Relaxed point defects in SrRhSi (P4/nmm)

Each is one defect in a periodic cell, named by the atoms that it adds and removes. Nearby atoms may have rearranged, and its site needn't be the most stable one. Unless it was free, the lattice is the bulk crystal's, which may come from another functional.

One Sr vacancy (Rh16Si16Sr15, net moment 2.5 μB), relaxed in r2SCAN:
47
Lattice="-8.151 -8.151 0 0 8.151 8.948 -16.302 16.302 17.896" pbc="T T T"
Sr -7.132 -3.123 2.716
Sr -2.99 1.019 2.716
Sr -9.177 -1.026 6.216
Sr -5.087 3.064 6.216
Si -11.209 1.019 7.735
Si -7.132 1.019 7.717
Si -7.132 5.096 7.735
Si -3.057 5.094 7.732
Rh -9.164 1.019 8.928
Rh -11.212 3.056 8.948
Rh -7.132 3.051 8.928
Rh -9.17 5.098 8.948
Rh -5.095 5.098 8.948
Rh -3.061 7.132 8.948
Rh -13.241 1.019 8.968
Rh -7.132 7.127 8.968
Si -9.16 3.047 10.137
Si -13.246 3.056 10.181
Si -9.17 7.133 10.181
Si -5.095 7.133 10.181
Sr -11.208 5.094 11.655
Sr -15.283 5.161 11.664
Sr -11.274 9.17 11.664
Sr -7.132 9.17 11.676
Sr -17.326 7.127 15.211
Sr -13.241 7.127 15.211
Sr -13.241 11.212 15.211
Sr -9.177 11.215 15.164
Si -19.357 9.17 16.683
Si -15.283 9.17 16.7
Si -15.283 13.244 16.683
Si -11.208 13.245 16.68
Rh -21.402 9.17 17.876
Rh -17.326 9.17 17.916
Rh -19.355 11.207 17.896
Rh -15.283 11.213 17.916
Rh -17.321 13.241 17.896
Rh -13.246 13.241 17.896
Rh -15.283 15.289 17.876
Rh -11.204 15.283 17.896
Si -21.406 11.198 19.085
Si -17.321 11.207 19.129
Si -17.311 15.293 19.085
Si -13.255 15.293 19.085
Sr -19.359 13.245 20.603
Sr -21.389 15.276 24.112
Sr -17.326 19.363 24.159

One Rh vacancy (Rh15Si16Sr16, net moment 0.4 μB), relaxed in r2SCAN:
47
Lattice="-8.151 -8.151 0 0 8.151 8.948 -16.302 16.302 17.896" pbc="T T T"
Sr -7.11 -3.081 2.703
Sr -3.071 1.019 2.722
Sr -9.141 -0.994 6.247
Sr -5.098 3.046 6.276
Si -11.2 1.019 7.742
Si -7.147 5.113 7.715
Si -3.044 5.112 7.719
Si -7.008 1.021 7.937
Rh -13.245 1.019 8.948
Rh -11.207 3.057 8.948
Rh -7.164 3.088 8.948
Rh -9.17 5.094 8.948
Rh -5.096 5.08 8.938
Rh -7.133 7.132 8.948
Rh -3.057 7.133 8.948
Rh -9.156 1.02 8.958
Si -13.245 3.064 10.154
Si -9.189 3.071 10.181
Si -9.151 7.118 10.181
Si -5.095 7.124 10.154
Sr -15.259 5.124 11.649
Sr -11.218 9.167 11.62
Sr -11.229 5.118 11.651
Sr -7.118 9.169 11.67
Sr -13.246 7.146 15.174
Sr -17.345 7.154 15.193
Sr -13.245 11.193 15.174
Sr -9.146 11.186 15.193
Si -15.291 9.17 16.69
Si -15.296 13.228 16.667
Si -11.193 13.226 16.663
Si -19.482 9.168 16.885
Rh -17.335 9.169 17.906
Rh -19.33 11.236 17.896
Rh -15.283 11.207 17.896
Rh -17.321 13.245 17.896
Rh -13.244 13.259 17.886
Rh -15.312 15.255 17.896
Rh -11.176 15.251 17.896
Si -21.399 11.084 18.907
Si -13.243 15.407 18.907
Si -17.304 11.221 19.125
Si -17.338 15.27 19.125
Sr -19.383 13.216 20.597
Sr -15.273 17.324 20.568
Sr -17.35 19.334 24.143
Sr -21.393 15.294 24.172

One Si vacancy (Rh16Si15Sr16), relaxed in r2SCAN:
47
Lattice="-8.151 -8.151 0 0 8.151 8.948 -16.302 16.302 17.896" pbc="T T T"
Sr -7.132 -3.046 2.689
Sr -3.067 1.019 2.689
Sr -9.169 -1.018 6.223
Sr -5.095 3.056 6.223
Si -7.132 1.019 7.729
Si -3.057 5.094 7.706
Si -11.22 1.017 7.763
Si -7.13 5.107 7.763
Rh -11.197 3.067 8.934
Rh -9.18 5.083 8.934
Rh -5.083 5.083 8.935
Rh -3.045 7.121 8.935
Rh -13.245 1.016 8.969
Rh -9.168 1.018 8.951
Rh -7.131 3.055 8.951
Rh -7.13 7.132 8.969
Si -13.249 3.053 10.1
Si -9.167 7.135 10.1
Si -5.094 7.132 10.107
Si -9.171 3.057 10.164
Sr -15.283 5.084 11.637
Sr -11.197 9.17 11.637
Sr -7.132 9.17 11.607
Sr -11.208 5.094 11.661
Sr -9.17 11.208 15.175
Sr -17.278 7.175 15.269
Sr -13.276 7.163 15.26
Sr -13.288 11.165 15.269
Si -19.347 9.172 16.711
Si -15.285 13.233 16.711
Si -11.208 13.245 16.656
Rh -21.398 9.171 17.899
Rh -17.321 9.172 17.917
Rh -19.371 11.219 17.883
Rh -15.286 11.208 17.917
Rh -17.332 13.257 17.883
Rh -13.235 13.257 17.882
Rh -15.284 15.285 17.899
Rh -11.219 15.273 17.882
Si -21.395 11.209 19.118
Si -17.321 11.208 19.055
Si -17.322 15.282 19.118
Si -13.245 15.282 19.112
Sr -19.359 13.245 20.61
Sr -15.283 17.321 20.609
Sr -21.397 15.283 24.123
Sr -17.29 19.328 24.208
